Relaxed point defects in NaSrBiO3 (P21/c)

Each is one defect in a periodic cell, named by the atoms that it adds and removes. Nearby atoms may have rearranged, and its site needn't be the most stable one. Unless it was free, the lattice is the bulk crystal's, which may come from another functional.

One interstitial H atom (Bi16HNa16O48Sr16, charge +1), loosely relaxed in r2SCAN+rVV10:
97
Lattice="-9.8547 0 -7.1628 10.2551 0 -7.3707 0.2002 -10.6696 -7.2668" pbc="T T T"
O 1.697 -8.419 -19.052
Sr -0.917 -8.191 -18.719
Na -3.334 -9.71 -17.012
Na 1.701 -9.667 -17.003
O 4.205 -9.74 -16.974
O -1.177 -6.312 -17.015
Bi 1.716 -6.142 -17.01
O -0.787 -9.766 -16.864
O 1.691 -4.412 -15.813
Na -0.846 -4.374 -15.619
O -3.406 -7.616 -15.397
O 1.623 -7.604 -15.448
Sr 4.149 -7.889 -15.181
Sr -5.904 -7.878 -15.086
Sr -0.884 -7.885 -15.105
Sr 1.682 -2.871 -13.927
O 4.213 -3.083 -13.667
O -0.84 -3.072 -13.619
Bi -8.408 -10.03 -13.506
Bi 6.62 -9.883 -13.471
O 8.757 -9.744 -13.5
Na 6.594 -6.33 -13.483
Bi 1.606 -9.836 -13.376
O -1.272 -9.729 -13.374
O 3.739 -9.72 -13.437
Na -3.401 -6.296 -13.406
Na 1.632 -6.336 -13.419
Bi -3.396 -9.874 -13.339
O -6.331 -9.723 -13.344
O 4.142 -6.264 -13.304
O -0.894 -6.259 -13.247
O -5.971 -6.231 -13.226
O 1.587 -0.956 -12.259
H -8.852 -7.628 -12.169
Bi 4.127 -4.533 -12.087
O 7.05 -4.469 -12.114
O -3.466 -0.933 -12.134
Bi -5.972 -4.508 -11.991
Bi -0.943 -4.522 -12.042
O -3.075 -4.396 -12.002
O 1.992 -4.409 -12.014
Na -0.943 -1 -12.02
Na 4.106 -0.976 -12.038
O 6.519 -8.427 -11.889
O -3.511 -8.415 -11.769
O 1.522 -8.376 -11.809
Sr -5.969 -8.106 -11.46
Sr -0.99 -8.118 -11.476
Sr 4.05 -8.128 -11.54
Sr 6.602 -2.589 -10.379
Sr -3.467 -2.565 -10.266
Sr 1.568 -2.554 -10.318
O -0.938 -2.276 -9.986
O 4.086 -2.271 -10.049
O -5.985 -2.255 -9.89
Na -3.5 -9.715 -9.772
Na 1.535 -9.705 -9.844
O 3.655 -6.281 -9.823
Bi 1.523 -6.155 -9.813
Bi 6.543 -6.156 -9.808
O 4.063 -9.773 -9.662
O -6.406 -6.295 -9.711
O -1.367 -6.29 -9.733
Bi -3.501 -6.165 -9.69
O -0.995 -9.77 -9.619
O 6.506 -4.426 -8.596
O 1.488 -4.459 -8.506
O -3.541 -4.421 -8.496
O 6.862 -0.968 -8.487
Bi 3.992 -0.806 -8.487
Bi 8.986 -0.833 -8.507
Na 3.997 -4.358 -8.418
Na -1.019 -4.338 -8.408
O -3.183 -0.968 -8.366
O 1.852 -0.937 -8.44
Bi -1.041 -0.836 -8.402
Na -6.045 -4.376 -8.301
Bi -5.973 -0.816 -8.32
O 1.44 -7.63 -8.245
O -3.588 -7.601 -8.098
O -8.158 -0.858 -8.134
Sr -1.054 -7.893 -7.839
Sr 6.478 -2.796 -6.733
Sr 1.467 -2.705 -6.663
Na 1.494 -5.904 -6.61
Sr -3.515 -2.83 -6.607
O -0.997 -3.141 -6.359
O 3.982 -3.058 -6.404
O -0.826 -6.355 -5.889
O -3.631 -0.939 -4.858
O 1.366 -0.881 -4.862
Bi -1.053 -4.562 -4.752
O 1.755 -4.312 -4.775
Na 3.892 -0.955 -4.753
Na -1.14 -0.952 -4.674
Sr 1.374 -2.518 -3.001
O -1.133 -2.284 -2.703

One interstitial H atom (Bi16HNa16O48Sr16, charge -1), loosely relaxed in r2SCAN+rVV10:
97
Lattice="-9.8547 0 -7.1628 10.2551 0 -7.3707 0.2002 -10.6696 -7.2668" pbc="T T T"
Bi 1.784 -9.916 -20.356
O 1.882 -8.135 -18.999
H 0.584 -10.237 -18.779
Sr -0.765 -8.24 -18.751
Bi 1.731 -6.19 -17.094
Na -3.351 -9.667 -16.957
Na 1.747 -9.595 -16.983
O -1.189 -6.312 -17.041
O 4.283 -9.73 -16.917
O -0.974 -9.664 -16.737
O 1.673 -4.427 -15.881
Na -0.813 -4.358 -15.668
O 1.629 -7.617 -15.474
O -3.429 -7.591 -15.379
Sr 4.154 -7.868 -15.172
Sr -0.894 -7.841 -15.097
Sr -5.96 -7.897 -15.031
Sr 1.711 -2.846 -14.016
O 4.25 -3.179 -13.76
O 8.665 -9.711 -13.614
O -0.828 -3.041 -13.627
Bi 6.562 -9.843 -13.483
Na 6.668 -6.352 -13.459
Na 1.632 -6.321 -13.453
Bi 1.593 -9.854 -13.411
O -1.257 -9.72 -13.371
O 3.725 -9.712 -13.428
Na -3.403 -6.273 -13.414
Bi -3.403 -9.854 -13.346
O -6.262 -9.668 -13.257
O 4.147 -6.299 -13.274
O -5.849 -6.216 -13.222
O -0.876 -6.224 -13.238
O 2.045 -1.182 -12.351
O -3.49 -0.931 -12.185
Bi 4.11 -4.53 -12.115
O 1.973 -4.421 -12.082
O 7.006 -4.408 -12.099
Na -1.075 -1.007 -12.083
Na 4.23 -0.984 -12.076
Bi -5.951 -4.496 -12.009
Bi -0.914 -4.483 -12.038
O -3.052 -4.359 -12.013
O 6.531 -8.434 -11.863
O -3.447 -8.414 -11.757
O 1.518 -8.416 -11.816
Sr -0.962 -8.109 -11.485
Sr 4.031 -8.133 -11.518
Sr -5.925 -8.083 -11.421
Sr 6.621 -2.561 -10.369
Sr 1.592 -2.479 -10.379
Sr -3.491 -2.524 -10.279
O 4.135 -2.274 -10.009
O -0.962 -2.216 -10.041
O -5.98 -2.242 -9.936
Na 1.5 -9.666 -9.758
O -1.365 -6.271 -9.759
O 3.654 -6.281 -9.801
Bi 6.532 -6.173 -9.821
Bi 1.52 -6.12 -9.793
Na -3.475 -9.697 -9.746
O -6.381 -6.267 -9.69
Bi -3.497 -6.142 -9.726
O -0.978 -9.745 -9.626
O 4.014 -9.741 -9.638
O 1.481 -4.368 -8.61
O 6.525 -4.43 -8.614
O -3.525 -4.394 -8.544
O 6.898 -0.953 -8.481
Bi 4.019 -0.809 -8.457
Bi 9.045 -0.797 -8.493
Na 3.988 -4.362 -8.432
Na -6.058 -4.345 -8.393
Na -1.026 -4.337 -8.411
O -8.245 -0.965 -8.393
O -3.188 -0.979 -8.35
O 1.877 -0.917 -8.441
Bi -1.06 -0.799 -8.417
Bi -6.125 -0.812 -8.329
O 1.413 -7.549 -8.206
O -3.597 -7.574 -8.136
Sr -1.055 -7.882 -7.854
Sr 6.49 -2.79 -6.766
Sr 1.455 -2.782 -6.725
Sr -3.539 -2.817 -6.641
O -1.026 -3.127 -6.366
O 3.988 -3.054 -6.43
Na 1.44 -6.359 -6.134
O -1.109 -6.308 -5.96
O 1.36 -0.939 -4.96
O -3.62 -0.939 -4.882
Bi -1.115 -4.568 -4.773
O 1.771 -4.391 -4.841
Na 3.86 -0.974 -4.797
Na -1.136 -0.962 -4.714
Sr 1.345 -2.567 -3.087
O -1.134 -2.261 -2.708

One interstitial H atom (Bi16HNa16O48Sr16, atomic moments summing to 0.8 μB), loosely relaxed in r2SCAN+rVV10:
97
Lattice="-9.8547 0 -7.1628 10.2551 0 -7.3707 0.2002 -10.6696 -7.2668" pbc="T T T"
O 1.718 -8.548 -19.068
Sr -0.755 -8.119 -18.793
Na -3.296 -9.695 -17.059
O 4.189 -9.752 -16.967
O -1.183 -6.274 -17.047
Bi 1.709 -6.111 -17.046
O -0.768 -9.737 -16.898
Na 1.699 -9.563 -16.89
O 1.678 -4.387 -15.818
Na -0.846 -4.356 -15.613
O 1.617 -7.57 -15.467
O -3.395 -7.591 -15.421
Sr 4.149 -7.872 -15.192
Sr -5.89 -7.873 -15.106
Sr -0.892 -7.868 -15.137
Sr 1.663 -2.713 -13.98
O 4.21 -3.008 -13.701
O -0.833 -3.012 -13.629
Bi 6.628 -9.835 -13.46
Bi -8.429 -9.696 -13.528
O 8.76 -9.689 -13.543
Na 1.618 -6.25 -13.483
Na 6.643 -6.271 -13.528
Bi -3.418 -9.839 -13.355
Bi 1.601 -9.82 -13.394
O -6.287 -9.72 -13.386
O -1.28 -9.696 -13.384
O 3.734 -9.69 -13.444
Na -3.401 -6.271 -13.423
O 4.157 -6.223 -13.353
O -0.905 -6.221 -13.287
O -5.912 -6.211 -13.246
O 1.982 -4.323 -12.195
Bi -0.926 -4.495 -12.054
Bi 4.091 -4.486 -12.139
O 6.99 -4.37 -12.11
Na 4.111 -1.002 -12.074
O -3.439 -0.896 -12.132
Bi -5.944 -4.499 -11.993
O -3.08 -4.364 -12.016
O 1.611 -1.12 -11.997
Na -0.936 -0.985 -12.024
O 6.558 -8.379 -11.886
O -3.53 -8.381 -11.787
O 1.51 -8.357 -11.84
Sr 4.045 -8.07 -11.563
Sr -6.049 -8.117 -11.477
Sr -1.001 -8.081 -11.507
H 1.676 -0.323 -11.457
Sr 6.579 -2.556 -10.365
Sr -3.451 -2.545 -10.266
Sr 1.557 -2.797 -10.193
O -5.959 -2.263 -9.958
O -0.924 -2.277 -9.988
O 4.076 -2.299 -10.035
Na 1.524 -9.704 -9.879
Na -3.534 -9.704 -9.802
O 3.576 -6.277 -9.822
O -1.423 -6.244 -9.787
Bi 1.416 -6.164 -9.784
Bi 6.542 -6.138 -9.833
O -1.025 -9.738 -9.661
O 4.067 -9.736 -9.725
O -6.416 -6.273 -9.72
Bi -3.553 -6.123 -9.735
O 6.508 -4.42 -8.593
O -3.569 -4.407 -8.49
O 1.836 -0.985 -8.453
O 6.872 -0.936 -8.486
Bi 3.971 -0.825 -8.488
Bi 9.005 -0.793 -8.532
O -8.167 -0.902 -8.363
O -3.152 -0.937 -8.385
Bi -6.031 -0.794 -8.392
Bi -1.014 -0.811 -8.423
O 1.424 -4.558 -8.344
Na 3.978 -4.461 -8.317
Na -1.079 -4.419 -8.272
Na -6.064 -4.35 -8.299
O -3.626 -7.586 -8.161
Sr -1.116 -7.852 -7.909
O 1.44 -8.034 -7.726
Sr 6.487 -2.761 -6.74
Sr -3.552 -2.753 -6.634
Sr 1.455 -2.746 -6.634
O 3.981 -3.038 -6.402
Na 1.428 -6.164 -6.301
O -1.04 -3.035 -6.333
O -1.097 -6.217 -6.029
O -3.663 -0.896 -4.855
O 1.368 -0.865 -4.884
Bi -1.132 -4.508 -4.774
O 1.77 -4.361 -4.761
Na 3.898 -0.92 -4.762
Na -1.16 -0.932 -4.704
Sr 1.364 -2.528 -3.048
O -1.15 -2.263 -2.726
